Relaxed structures from a DFT study of an O vacancy near the interface of HfO2/SiO2 on Si(110)

They can include metastable forms and reference structures, such as a clean host or a free molecule. Learned potentials proposed many of the starting structures, and made any amorphous part.

A periodic cell (H4Hf34O129Si122, charge +1, net moment 1 μB), relaxed in r2SCAN:
289
Lattice="10.8885 0 0 0 11.549 0 -0.6497 0.8591 35.8661" pbc="T T T"
Si 2.405 5.88 0.166
Si 6.719 7.985 0.24
Si 6.765 3.977 0.337
Si 8.027 6.01 0.28
Si 1.182 7.934 0.325
Si 2.547 9.886 0.262
Si 7.91 10.052 0.298
Si 1.225 0.248 0.539
Si 6.5 0.392 0.489
Si 8.108 2.062 0.485
Si 2.58 2.157 0.454
Si 1.107 3.967 0.519
Si 3.934 5.976 2.071
Si 5.315 7.92 2.169
Si 3.897 9.813 2.224
Si 9.329 9.865 2.243
Si 5.358 4.077 2.262
Si 9.341 5.99 2.274
Si 10.724 7.928 2.284
Si 5.192 0.219 2.379
Si 10.765 0.182 2.433
Si 9.436 2.109 2.394
Si 3.935 2.189 2.359
Si 10.697 4.066 2.43
Si 2.597 5.992 4.104
Si 6.646 0.193 4.229
Si 7.992 2.125 4.243
Si 6.666 4.077 4.218
Si 8.012 6.001 4.208
Si 1.196 7.899 4.206
Si 6.625 7.9 4.151
Si 2.575 9.801 4.196
Si 8 9.815 4.194
Si 1.251 0.191 4.289
Si 2.55 2.162 4.256
Si 1.214 4.092 4.291
Si 5.289 0.2 6.142
Si 3.942 2.136 6.149
Si 5.293 4.063 6.128
Si 3.922 5.98 6.085
Si 9.369 5.988 6.136
Si 5.289 7.893 6.089
Si 10.749 7.895 6.149
Si 3.944 9.815 6.125
Si 9.367 9.812 6.133
Si 10.731 0.193 6.151
Si 9.377 2.13 6.164
Si 10.733 4.068 6.209
Si 8.001 5.979 8.044
Si 6.622 7.885 8.022
Si 1.236 11.737 8.026
Si 6.642 0.2 8.064
Si 2.583 2.125 8.07
Si 8.012 2.125 8.095
Si 1.221 4.045 8.133
Si 6.649 4.047 8.056
Si 2.589 5.96 8.06
Si 1.238 7.9 8.064
Si 2.596 9.818 8.065
Si 7.986 9.806 8.059
Si 9.428 5.988 9.911
Si 5.261 7.875 9.947
Si -0.175 11.718 9.872
Si 3.904 2.127 10.023
Si 9.418 2.112 10.005
Si 5.322 4.017 10.003
Si 3.929 5.922 10.024
Si -0.126 7.911 9.976
Si 3.927 9.817 10.031
Si 9.362 9.809 9.977
Si 5.282 11.746 9.986
Si -0.15 4.062 10.068
Si 6.873 4.006 11.806
Si 8.106 5.982 11.806
Si 6.717 7.861 11.775
Si 1.141 11.712 11.758
Si 2.381 2.154 11.859
Si 1.257 7.858 11.887
Si 8.038 9.811 11.944
Si 6.678 11.76 11.871
Si 8.131 2.04 11.977
Si 2.553 5.926 11.977
Si 2.545 9.828 11.975
Si 1.042 4.055 12.129
Si 5.387 4.083 13.524
Si 5.167 0.418 13.636
Si 3.846 2.322 13.608
Si 5.398 7.977 13.671
Si -0.103 11.661 13.714
Si 4.075 5.992 13.782
Si 9.297 5.974 13.816
Si -0.065 7.766 13.794
Si 9.488 9.655 13.844
Si 4.117 9.898 13.757
Si 9.264 1.863 14.098
Si 10.462 3.97 14.158
O 1.259 11.758 14.703
H 5.867 0.702 14.893
H 8.312 6.187 14.915
O 6.369 8.259 14.974
O 3.3 2.769 15.149
O 5.65 3.956 15.207
O 0.815 7.823 15.222
O 3.508 5.476 15.29
O 8.775 9.278 15.306
O 8.273 1.417 15.377
O 3.863 9.654 15.386
O 0.258 4.208 15.687
Si 4.12 4.037 15.817
Si 7.288 9.159 15.936
O 6.852 10.718 16.11
Si 1.28 11.499 16.282
O 0.411 10.152 16.523
Si 7.625 0.527 16.581
Si 0.901 8.607 16.619
Si 3.457 9.85 16.91
O 0.6 1.19 17.01
O 2.726 11.301 16.972
Si -0.137 4.471 17.214
O 2.41 8.635 17.215
O 6.53 1.38 17.448
O 4.066 3.943 17.429
O 9.402 5.361 17.393
O 7.192 8.424 17.37
O 8.78 11.614 17.636
O -0.061 7.961 17.727
O 10.387 3.141 18.067
O 1.074 5.177 18.051
O 4.551 9.829 18.114
Si 0.451 1.909 18.415
Si 8.614 5.688 18.743
O 7.016 5.808 18.689
Si 6.471 1.734 19.026
O 1.902 2.347 19.106
O 8.945 7.261 19.212
Hf 6.801 7.86 19.174
O 7.23 3.106 19.331
Hf 3.601 3.64 19.26
Si 10.448 7.938 19.273
Hf 9.058 11.062 19.487
O -0.13 0.949 19.614
O 4.913 1.989 19.584
O 4.722 7.765 19.628
Si 4.186 9.343 19.639
Si 1.233 5.484 19.656
O 7.165 0.529 19.916
O 2.828 5.498 19.914
O 7.662 9.542 19.903
O 0.548 6.911 20.041
O 10.33 9.377 20.011
O 8.963 4.898 20.114
O 2.673 9.646 20.055
O 0.591 4.3 20.545
O 4.901 4.496 20.653
Hf 6.946 4.464 20.752
O 5.162 9.948 20.792
Hf 1.536 1.38 21.055
O 6.56 6.606 21.081
Hf 4.388 6.521 21.424
O 8.958 11.22 21.519
O 3.166 11.971 21.473
Hf 6.853 10.669 21.606
Hf 4.641 2.015 21.781
O 6.455 2.937 22.048
Hf 10.064 4.651 21.952
O 3.079 7.923 22.021
Hf 2.449 9.955 22.041
O 0.71 11.22 21.961
O 9.447 7.369 22.122
Hf 9.903 9.372 22.243
O 8.025 4.957 22.547
O 5.618 11.994 22.513
O 9.464 2.88 22.733
O 7.717 9.133 22.671
O 1.073 2.215 22.757
O 3.35 5.55 22.889
Hf 7.652 7.023 22.883
O 0.892 8.744 22.851
O 0.473 5.53 23.037
Hf 10.15 0.901 23.255
O 5.482 7.231 23.26
O 3.749 2.299 23.5
Hf 1.727 6.968 23.472
O 3.696 10.12 23.677
Hf 7.577 2.926 23.783
O 8.228 0.974 23.868
O 9.815 10.518 23.863
O 6.036 4.618 24.467
O 6.191 10.3 24.509
Hf 4.783 11.922 24.484
Hf 4.861 8.716 24.583
Hf 1.972 2.41 24.685
Hf 4.289 5.495 24.691
O 6.082 1.892 24.848
O 8.325 6.613 24.78
O 3.263 7.34 24.858
O 0.207 1.28 24.973
O 2.356 4.398 25.191
O 2.985 0.794 25.331
Hf 8.208 10.614 25.307
O 0.681 6.821 25.367
O 7.983 3.489 25.713
O 5.726 6.926 25.893
O 9.52 9.153 25.86
Hf 7.208 5.361 26.1
Hf 9.775 7.325 26.138
O 8.894 12.055 26.409
O 4.571 9.28 26.535
O 5.109 11.841 26.565
Hf 6.397 2.28 26.802
O 3.891 5.519 26.754
Hf 1.773 5.694 26.797
O 1.582 2.176 26.88
O 7.309 9.96 26.983
Hf -0.125 12.154 27.02
O 4.406 2.59 27.306
Hf 3.176 0.853 27.446
O 8.544 6.184 27.386
O 1.694 10.888 27.383
O 6.267 4.211 27.495
Hf 4.449 7.457 27.477
O 0.138 4.76 27.554
O 2.428 7.595 27.617
Hf 5.735 10.384 27.924
O -0.182 7.513 28.002
Hf 1.094 9.097 28.302
O 6.756 1.191 28.43
O -0.482 1.837 28.443
O 10.343 10.523 28.426
Hf 4.399 4.268 28.47
O 2.448 4.596 28.497
Hf 1.015 3.091 28.709
O 5.34 8.64 28.91
Hf 9.776 5.731 29.027
O 4.971 6.157 29.015
O 4.211 11.488 29.03
O 2.554 1.87 29.309
O 8.244 4.674 29.731
Si 9.585 10.665 29.864
O 8.054 11.181 29.864
Si 7.275 1.05 29.972
O 0.178 4.386 30.132
O 1.776 9.027 30.082
O 4.683 3.344 30.313
O 9.521 9.171 30.388
O 8.265 2.209 30.461
Hf 4.053 1.19 30.613
Hf 5.422 7.315 30.618
O 9.758 6.732 30.723
O -0.377 11.581 30.807
O 5.983 0.921 30.914
O 7.296 7.726 30.903
Si 8.156 3.728 31.032
Si 8.857 7.966 31.221
O 4.027 8.446 31.371
Si 2.43 8.518 31.496
O 0.481 2.354 31.64
Si 0.053 3.924 31.706
Si 5.212 4.089 31.717
O 4.939 5.658 31.676
O 6.797 3.859 31.883
O 1.839 7.058 31.873
Si -0.18 0.937 32.117
O 9.376 4.024 32.079
O 3.283 11.798 32.136
O 1.088 4.704 32.658
O 2.013 9.517 32.683
O 4.4 3.162 32.795
O 8.942 8.377 32.78
O 9.294 1.143 32.876
O 0.859 11.789 33.117
Si 1.298 6.245 33.158
Si 2.284 11.037 33.159
O -0.168 6.702 33.62
Si 9.58 7.722 34.095
Si 4.346 3.093 34.432
O 2.281 6.449 34.449
Si 8.967 1.176 34.462
O 2.763 10.961 34.712
O 8.143 2.515 34.878
O 2.801 3.095 34.905
O 5.113 4.441 34.93
O 8.451 6.888 34.893
H 5.161 8.801 34.919
O 8.185 11.352 34.852
O 5.032 1.72 34.968
O -0.634 8.877 35.005
O -0.505 1.282 35.195
H -0.484 4.659 35.241

A periodic cell (H4Hf34O129Si122), relaxed in r2SCAN:
289
Lattice="10.8885 0 0 0 11.549 0 -0.6497 0.8591 35.8661" pbc="T T T"
Si 2.395 5.853 0.163
Si 6.701 7.953 0.239
Si 2.542 9.855 0.237
Si 6.756 3.944 0.325
Si 8.017 5.981 0.252
Si 1.171 7.905 0.314
Si 7.897 10.015 0.308
Si 2.576 2.123 0.439
Si 1.221 0.214 0.538
Si 6.491 0.356 0.499
Si 8.097 2.028 0.485
Si 1.101 3.934 0.508
Si 3.918 5.946 2.072
Si 5.298 7.889 2.168
Si 3.881 9.783 2.21
Si 9.316 9.834 2.247
Si 5.347 4.05 2.254
Si 9.327 5.959 2.254
Si 10.712 7.898 2.276
Si 5.175 0.189 2.381
Si 10.754 0.151 2.427
Si 9.425 2.08 2.392
Si 3.921 2.162 2.35
Si 10.688 4.036 2.42
Si 2.579 5.964 4.106
Si 6.606 7.87 4.149
Si 6.627 0.165 4.231
Si 2.534 2.136 4.248
Si 7.974 2.098 4.238
Si 6.647 4.05 4.214
Si 7.998 5.973 4.195
Si 1.176 7.87 4.204
Si 2.557 9.772 4.185
Si 7.981 9.786 4.193
Si 1.235 0.164 4.282
Si 1.194 4.065 4.289
Si 5.266 0.173 6.142
Si 10.708 0.168 6.137
Si 3.919 2.111 6.145
Si 5.271 4.039 6.127
Si 3.897 5.953 6.092
Si 9.346 5.962 6.131
Si 5.267 7.864 6.087
Si 10.728 7.868 6.15
Si 3.921 9.786 6.116
Si 9.344 9.785 6.131
Si 9.352 2.105 6.163
Si 10.71 4.042 6.207
Si 7.976 5.954 8.04
Si 6.593 7.858 8.024
Si 1.21 11.713 8.007
Si 2.557 2.104 8.065
Si 7.982 2.105 8.092
Si 1.19 4.021 8.136
Si 6.619 4.026 8.059
Si 2.562 5.934 8.072
Si 1.209 7.873 8.072
Si 2.568 9.792 8.056
Si 7.959 9.778 8.055
Si 6.615 11.725 8.068
Si 10.671 11.697 9.835
Si 9.393 5.96 9.914
Si 5.229 7.85 9.949
Si 3.873 2.112 10.02
Si 9.382 2.092 10.003
Si 5.294 3.998 10.012
Si 3.895 5.899 10.045
Si -0.156 7.88 9.989
Si 3.894 9.793 10.023
Si 9.33 9.781 9.972
Si 5.247 11.727 9.986
Si -0.177 4.039 10.075
Si 1.104 11.702 11.704
Si 6.832 3.982 11.827
Si 8.069 5.958 11.812
Si 6.676 7.834 11.783
Si 2.352 2.136 11.854
Si 1.221 7.827 11.912
Si 2.492 9.806 11.948
Si 7.987 9.793 11.924
Si 6.633 11.742 11.878
Si 8.1 2.022 11.98
Si 2.536 5.903 12.02
Si 1.012 4.038 12.141
Si 5.106 0.362 13.638
Si 3.805 2.281 13.622
Si 5.357 4.028 13.568
Si -0.145 11.667 13.649
Si 5.359 7.952 13.688
Si 4.042 9.846 13.739
Si 4.06 5.938 13.85
Si 9.256 5.968 13.825
Si -0.128 7.779 13.813
Si 9.439 9.675 13.81
Si 9.229 1.867 14.109
Si 10.439 3.977 14.186
O 1.28 11.749 14.547
H 5.803 0.61 14.901
H 8.258 6.176 14.914
O 6.333 8.317 14.96
O 3.259 2.718 15.152
O 5.616 3.869 15.237
O 8.192 1.42 15.337
O 3.505 5.404 15.346
O 0.692 7.881 15.268
O 8.732 9.337 15.274
O 3.729 9.556 15.347
O 0.26 4.262 15.678
Si 4.093 3.947 15.899
Si 7.264 9.187 15.947
Si 1.291 11.599 16.145
O 6.812 10.734 16.169
O 0.36 10.3 16.425
Si 7.577 0.567 16.6
Si 0.766 8.742 16.627
O 0.686 1.388 16.753
O 2.722 11.357 16.846
Si 3.365 9.866 16.872
Si -0.058 4.536 17.232
O 7.219 8.382 17.335
O 2.262 8.728 17.254
O 9.483 5.427 17.438
O 6.487 1.438 17.455
O 4.035 3.816 17.49
O 8.783 11.699 17.593
O -0.246 8.216 17.75
O 1.151 5.339 17.973
O 4.471 9.854 18.049
O 10.504 3.187 18.071
Si 0.559 1.897 18.266
O 7.116 5.833 18.717
Si 8.711 5.71 18.808
Si 6.47 1.826 19.038
O 1.956 2.346 19.013
Hf 6.88 7.914 19.186
O 0.086 0.716 19.279
O 7.249 3.199 19.284
O 9.004 7.278 19.346
Si 10.449 8.072 19.331
Hf 3.57 3.688 19.418
Hf 9.155 11.197 19.452
Si 1.384 5.698 19.565
Si 4.188 9.488 19.622
O 4.97 2.065 19.712
O 4.804 7.933 19.697
O 2.984 5.727 19.795
O 7.698 9.641 19.774
O 7.244 0.638 19.867
O 0.691 7.116 19.96
O 9.077 4.859 20.137
O 10.321 9.479 20.117
O 2.7 9.808 20.127
O 0.835 4.478 20.438
Hf 6.976 4.517 20.734
O 4.936 4.611 20.744
O 5.168 10.219 20.664
Hf 1.542 1.57 20.989
O 6.668 6.664 21.042
O -0.386 2.277 21.288
Hf 4.431 6.634 21.396
Hf 6.88 10.79 21.469
O 8.973 11.397 21.483
O 3.164 0.574 21.84
Hf 10.226 4.236 21.828
Hf 4.528 2.152 21.904
O 6.472 2.989 22.047
O 3.052 7.991 22.027
O 0.723 11.27 22.027
Hf 2.493 10.075 22.134
O 9.581 7.629 22.285
Hf 9.942 9.601 22.313
O 8.15 4.975 22.5
O 7.687 9.229 22.502
O 5.714 12.02 22.599
O 3.283 5.6 22.768
Hf 7.765 7.134 22.796
O 0.431 5.495 22.865
O 1.29 2.232 22.961
O 0.927 8.905 23.009
Hf 10.331 1.098 23.12
O 5.575 7.375 23.131
O 9.296 2.813 23.404
Hf 1.644 6.975 23.364
O 3.888 2.984 23.691
O 3.852 10.072 23.731
Hf 7.427 3.339 23.818
O 9.454 10.886 23.853
O 5.995 4.795 24.461
Hf 3.985 4.968 24.505
Hf 5.091 11.689 24.534
Hf 4.821 8.491 24.593
O 6.332 10.104 24.716
O 6.431 1.762 24.759
Hf 2.052 2.315 24.784
O 8.269 6.739 24.78
O 3.262 7.135 24.787
O 0.322 1.143 24.99
O 3.282 0.797 25.282
O 2.14 4.321 25.262
O 0.647 6.747 25.299
Hf 8.265 10.429 25.56
O 7.898 3.664 25.792
O 9.795 9.187 25.833
O 5.81 7.163 26.035
Hf 9.799 7.301 26.078
Hf 7.097 5.549 26.163
O 8.88 12.069 26.37
O 4.484 9.303 26.617
O 3.894 5.48 26.658
O 5.391 11.87 26.652
Hf 6.483 2.373 26.767
Hf 1.75 5.703 26.779
O 1.652 2.067 26.914
Hf -0.072 12.126 26.981
O 4.427 2.603 27.161
O 7.449 9.764 27.258
Hf 3.306 0.821 27.418
O 8.561 6.221 27.381
O 1.752 10.886 27.371
O 6.194 4.33 27.491
Hf 4.41 7.403 27.496
O 0.132 4.713 27.56
O 2.404 7.594 27.561
O -0.143 7.47 27.946
Hf 5.722 10.226 27.927
Hf 1.105 9.089 28.245
O -0.441 1.811 28.416
Hf 4.376 4.21 28.434
O 10.359 10.495 28.403
O 6.893 1.755 28.546
O 2.435 4.591 28.452
Hf 1.042 3.068 28.706
Hf 9.79 5.72 28.992
O 5.304 8.553 28.972
O 4.345 11.486 29.029
O 4.838 6.107 29.061
O 2.671 1.885 29.278
O 8.058 11.356 29.666
O 8.27 4.682 29.755
Si 9.521 10.687 29.793
Si 7.351 1.227 29.989
O 1.752 8.991 30.046
O 0.204 4.38 30.132
O 4.707 3.344 30.316
O 9.241 9.221 30.317
Hf 4.132 1.192 30.616
O 9.778 6.799 30.648
O 8.391 2.248 30.659
Hf 5.355 7.25 30.657
O -0.424 11.521 30.807
O 6.062 0.982 30.924
O 7.24 7.581 30.992
Si 8.195 3.797 31.097
Si 8.797 7.951 31.188
O 3.993 8.434 31.398
Si 2.394 8.511 31.475
O 0.429 2.342 31.608
Si 0.071 3.929 31.703
Si 5.21 4.076 31.726
O 4.848 5.624 31.744
O 6.807 3.932 31.905
O 1.806 7.055 31.872
Si -0.21 0.915 32.09
O 9.417 4.137 32.133
O 3.314 11.78 32.117
O 1.963 9.53 32.641
O 1.138 4.675 32.656
O 8.985 8.368 32.741
O 4.43 3.091 32.788
O 9.287 1.09 32.892
Si 2.282 11.039 33.123
O 0.874 11.819 33.081
Si 1.302 6.222 33.154
O -0.173 6.649 33.625
Si 9.579 7.693 34.063
Si 4.346 3.041 34.422
O 2.281 6.439 34.449
Si 8.958 1.132 34.469
O 2.747 10.938 34.684
O 8.134 2.473 34.883
O 2.799 3.049 34.891
O 5.105 4.394 34.924
O 8.424 6.88 34.852
H 5.142 8.781 34.919
O 8.173 11.311 34.864
O 5.026 1.671 34.975
O 10.25 8.839 34.99
O -0.515 1.24 35.202
H -0.495 4.626 35.234

A periodic cell (H4Hf34O129Si122, charge +2), relaxed in HSE06:
289
Lattice="10.8885 0 0 0 11.549 0 -0.6497 0.8591 35.8661" pbc="T T T"
Si 2.401 5.855 0.199
Si 6.766 3.958 0.349
Si 8.017 6.002 0.287
Si 1.18 7.906 0.339
Si 6.713 7.978 0.271
Si 2.546 9.859 0.273
Si 7.912 10.036 0.346
Si 6.511 0.375 0.538
Si 8.112 2.049 0.528
Si 2.589 2.135 0.485
Si 1.238 0.224 0.574
Si 1.113 3.941 0.557
Si 3.935 5.967 2.092
Si 5.31 7.911 2.192
Si 3.897 9.803 2.235
Si 5.357 4.07 2.271
Si 9.338 5.983 2.277
Si 10.718 7.921 2.292
Si 9.332 9.859 2.275
Si 5.187 0.21 2.411
Si 9.44 2.104 2.431
Si 3.938 2.183 2.387
Si 10.765 0.176 2.459
Si 10.694 4.061 2.457
Si 2.593 5.995 4.116
Si 6.664 4.079 4.223
Si 8.009 6.003 4.211
Si 1.193 7.899 4.21
Si 6.622 7.9 4.165
Si 2.569 9.802 4.202
Si 7.995 9.816 4.213
Si 1.251 0.194 4.309
Si 6.645 0.193 4.25
Si 7.985 2.127 4.265
Si 2.543 2.166 4.273
Si 1.211 4.098 4.312
Si 5.287 4.075 6.127
Si 3.918 5.991 6.091
Si 9.363 6 6.138
Si 5.282 7.903 6.095
Si 10.741 7.906 6.148
Si 3.94 9.825 6.128
Si 9.363 9.823 6.142
Si 5.28 0.211 6.151
Si 10.723 0.205 6.163
Si 3.939 2.149 6.157
Si 9.371 2.141 6.18
Si 10.723 4.08 6.221
Si 1.234 0.211 8.03
Si 6.642 4.068 8.049
Si 7.991 6 8.04
Si 6.614 7.906 8.024
Si 6.634 0.22 8.066
Si 2.576 2.148 8.072
Si 8.001 2.145 8.102
Si 1.213 4.064 8.136
Si 2.577 5.98 8.057
Si 1.232 7.92 8.055
Si 2.586 9.838 8.062
Si 7.977 9.827 8.059
Si 9.426 6.015 9.897
Si 5.247 7.906 9.941
Si -0.178 11.75 9.873
Si 9.407 2.136 10.009
Si 3.893 2.161 10.022
Si 5.308 4.051 9.986
Si 3.915 5.953 10.017
Si -0.136 7.941 9.959
Si 3.911 9.847 10.027
Si 9.36 9.842 9.964
Si 5.26 11.775 9.973
Si -0.161 4.086 10.064
Si 6.726 7.898 11.747
Si 6.872 4.052 11.768
Si 8.113 6.022 11.794
Si 1.123 11.761 11.771
Si 2.376 2.194 11.86
Si 1.246 7.895 11.865
Si 8.023 9.86 11.912
Si 6.646 11.79 11.854
Si 8.093 2.072 11.964
Si 2.536 5.961 11.967
Si 2.52 9.866 11.966
Si 1.028 4.088 12.121
Si 5.391 4.129 13.483
Si 5.141 0.437 13.626
Si 3.856 2.366 13.599
Si 5.412 8.021 13.633
Si 4.083 6.04 13.745
Si 4.097 9.909 13.737
Si -0.149 11.75 13.714
Si 9.301 6.033 13.808
Si -0.083 7.847 13.761
Si 9.47 9.731 13.803
Si 9.185 1.928 14.097
Si 10.433 4.009 14.132
O 1.2 0.363 14.713
H 5.858 0.697 14.878
H 8.313 6.239 14.906
O 6.374 8.329 14.939
O 3.335 2.829 15.15
O 5.681 4.024 15.167
O 0.802 7.987 15.183
O 3.535 5.541 15.27
O 8.768 9.376 15.276
O 8.193 1.513 15.401
O 3.852 9.596 15.366
O 0.235 4.202 15.67
Si 4.158 4.109 15.766
Si 7.287 9.227 15.897
O 6.838 10.772 16.142
Si 1.332 11.625 16.272
Si 7.549 0.613 16.597
Si 0.859 8.75 16.583
O 0.42 10.315 16.553
Si 3.451 9.874 16.873
O 2.804 11.359 16.871
O 0.817 1.337 17.098
Si -0.118 4.505 17.189
O 2.346 8.732 17.235
O 7.202 8.468 17.326
O 4.126 4.026 17.395
O 9.417 5.382 17.381
O 6.407 1.38 17.512
O -0.16 8.1 17.639
O 8.729 11.764 17.654
O 1.096 5.249 17.987
O 10.468 3.211 18.126
O 4.516 9.864 18.11
Si 0.549 2.007 18.496
O 7.025 5.86 18.631
Si 8.618 5.727 18.71
Si 6.396 1.775 19.08
Hf 6.817 7.911 19.113
Hf 3.657 3.77 19.189
O 8.95 7.297 19.193
Si 10.43 8.025 19.193
O 1.961 2.426 19.331
O 7.144 3.164 19.283
Hf 9.038 11.134 19.457
O -0.103 0.981 19.602
Si 1.244 5.601 19.58
O 4.747 7.872 19.678
Si 4.19 9.446 19.654
O 4.854 2.07 19.76
O 2.838 5.557 19.828
O 7.634 9.638 19.831
O 0.613 7.062 19.915
O 7.141 0.613 19.978
O 10.287 9.44 19.97
O 8.936 4.925 20.083
O 2.705 9.783 20.148
O 0.559 4.496 20.517
O 4.906 4.612 20.606
Hf 6.955 4.524 20.707
O 5.163 10.083 20.786
O 6.623 6.636 21.006
Hf 1.435 1.178 21.118
Hf 4.466 6.6 21.424
O 8.996 11.296 21.506
O 3.197 0.616 21.637
Hf 6.883 10.698 21.574
Hf 10.06 4.723 21.948
O 0.715 11.067 21.945
Hf 4.708 2.029 21.977
O 6.463 2.986 22.009
O 3.074 7.929 22.022
O 9.536 7.352 22.115
Hf 9.959 9.378 22.213
Hf 2.514 9.874 22.164
O 8.014 4.997 22.527
O 7.79 9.137 22.503
O 5.653 11.996 22.634
O 1.013 2.101 22.746
O 9.457 2.931 22.746
O 3.35 5.564 22.79
Hf 7.69 7.071 22.818
O 0.933 8.736 22.942
O 0.509 5.489 23.063
O 5.582 7.383 23.101
Hf 10.009 0.891 23.293
O 3.684 2.91 23.467
Hf 1.753 6.929 23.49
Hf 7.559 2.995 23.77
O 3.797 10.022 23.754
O 9.713 10.477 23.849
O 8.173 1.056 23.909
O 5.973 4.671 24.431
Hf 4.01 4.878 24.543
O 6.315 10.09 24.602
Hf 5.002 11.669 24.629
Hf 1.906 2.272 24.723
O 8.314 6.702 24.748
Hf 4.897 8.477 24.655
O 5.972 1.923 24.768
O 3.353 7.076 24.81
O 0.194 1.152 24.976
O 3.166 0.809 25.229
O 2.138 4.232 25.262
O 0.713 6.761 25.367
Hf 8.281 10.432 25.49
O 7.93 3.527 25.677
O 5.846 7.078 26
O 9.732 9.139 25.977
Hf 7.134 5.444 26.057
Hf 9.817 7.263 26.127
O 8.924 11.96 26.446
O 4.516 9.236 26.604
O 5.303 11.802 26.644
Hf 6.412 2.344 26.748
O 3.891 5.41 26.658
Hf 1.76 5.645 26.847
O 1.594 2.027 26.871
O 7.356 9.768 27.114
Hf -0.075 12.054 27.059
O 4.395 2.558 27.213
O 8.579 6.112 27.328
Hf 3.246 0.802 27.441
O 6.207 4.272 27.417
O 1.741 10.828 27.367
Hf 4.447 7.334 27.493
O 0.146 4.647 27.576
O 2.443 7.524 27.604
O -0.112 7.38 27.97
Hf 5.718 10.191 27.974
Hf 1.104 9.027 28.285
O -0.429 1.743 28.471
O 6.838 1.655 28.504
Hf 4.399 4.172 28.469
O 2.459 4.526 28.484
O -0.496 10.444 28.476
Hf 1.019 3.031 28.738
Hf 9.761 5.654 29.021
O 4.886 6.057 29.045
O 5.327 8.496 28.955
O 4.287 11.432 29.008
O 2.628 1.809 29.255
O 8.03 11.288 29.615
O 8.246 4.603 29.738
Si 9.495 10.636 29.835
Si 7.313 1.153 29.956
O 0.189 4.35 30.138
O 1.734 8.934 30.073
O 4.672 3.278 30.337
O 9.187 9.168 30.32
Hf 4.101 1.13 30.624
O 8.334 2.179 30.631
O 9.709 6.754 30.637
Hf 5.343 7.2 30.685
O 6.026 0.882 30.88
O -0.5 11.485 30.861
Si 8.166 3.724 31.089
O 7.205 7.555 31.051
Si 8.765 7.915 31.225
O 3.974 8.387 31.379
Si 2.38 8.467 31.51
O 0.416 2.307 31.584
Si 0.051 3.89 31.718
O 4.825 5.567 31.719
Si 5.185 4.021 31.751
O 6.782 3.88 31.885
O 1.788 7.02 31.908
Si -0.231 0.896 32.122
O 9.388 4.074 32.108
O 3.302 11.741 32.123
O 1.105 4.647 32.664
O 1.972 9.505 32.655
O 4.42 3.067 32.827
O 8.999 8.346 32.755
O 9.289 1.125 32.935
Si 2.275 11.012 33.149
O 0.873 11.795 33.073
Si 1.277 6.188 33.194
O -0.202 6.609 33.64
Si 9.582 7.681 34.093
Si 8.977 1.149 34.521
Si 4.359 3.045 34.471
O 2.258 6.417 34.474
O 2.732 10.926 34.701
O 8.17 2.493 34.938
O 2.817 3.067 34.941
O 5.133 4.398 34.934
O 8.411 6.902 34.878
H 5.164 8.813 34.944
O 8.187 11.333 34.902
O 5.042 1.68 35.014
O -0.606 8.822 34.992
O -0.481 1.234 35.22
H -0.476 4.635 35.279
